Nb2W5 (R-3m)

Nb2W5 was derived from Ti2W5 (R-3m; itself a constructed crystal) by replacing Ti by Nb.

How was it computed?
Our DFT code relaxed the cell in r2SCAN, with our DFT code's soft PAW datasets, plane waves to 500 eV, Gaussian smearing of 0.1 eV. A copy was also relaxed with PBEsol (our DFT code).

Computing times, on virtual CPUs of a shared AMD EPYC server
Method | k-points | One run
r2SCAN (our DFT code) | 11×11×11 | 99 s on 1 CPU
PBEsol (our DFT code) | 11×11×11 | 51 s on 1 CPU
OFR2 (VASP) | 11×11×11 | not given
r2SCAN+SOC (our DFT code) | 11×11×11 | 2.4 min on 2 CPUs
HSE06 (our DFT code) | 9×9×9 | 63 s on 12 CPUs
HISS (our DFT code) | 9×9×9 | 70 s on 12 CPUs
One run is the wall time to compute the 7-atom cell from scratch, at fixed geometry with those k-points, plus any analysis of its bands, orbitals and charges, which differs between methods.

The resistivity is only the part that phonons cause in a perfect, ordered crystal, by the Boltzmann equation with harmonic phonons and no thermal expansion. In tests, half of 74 compounds measured 1.1 to 2 times r2SCAN's value, or 1.2 to 2.1 times PBEsol's, in part from their defects. A quarter measured more, carbides often several times as much, and a few about a third less than was computed. Spin-orbit coupling is left out, and can matter with W: in tests with Ta, W, Re, Ir and Pt, leaving it out put the resistivity 4 to 36% low. The mean over directions is the inverse of the mean conductivity, and is near a polycrystal's value.

Where are the atoms?
The crystal is trigonal (R-3m). Its primitive cell in JSON:
{"lattice_angstrom": [[-4.5227, 0.0, 0.0], [2.2614, -3.9168, 0.0], [2.2614, 1.3056, 6.4717]], "species": ["Nb", "Nb", "W", "W", "W", "W", "W"], "fractional": [[0.8551, 0.4275, 0.2826], [0.1449, 0.5725, 0.7174], [0.0, 0.0, 0.0], [0.2876, 0.1438, 0.4313], [0.7124, 0.8562, 0.5687], [0.571, 0.2855, 0.8565], [0.429, 0.7145, 0.1435]]}

What does the calculation predict?
Property | r2SCAN | PBEsol
Formation energy (eV/atom) | −0.065 | −0.072
Volume per atom (Å³) | 16.38 | 16.10
Resistivity from phonons at 300 K (mean over directions), in μΩ cm | 4.67 | 4.31
Bulk modulus (GPa) | n/a | 282

It has no band gap in r2SCAN, and the states at the Fermi level are mainly W d and Nb d. It has none in HSE06 or HISS either. The machine-learned potential PET-MAD-S 1.6 disagrees on the bulk modulus, giving 197 GPa.

What is known of its stability?
At 0 K, r2SCAN finds no imaginary vibration in a supercell of 448 atoms.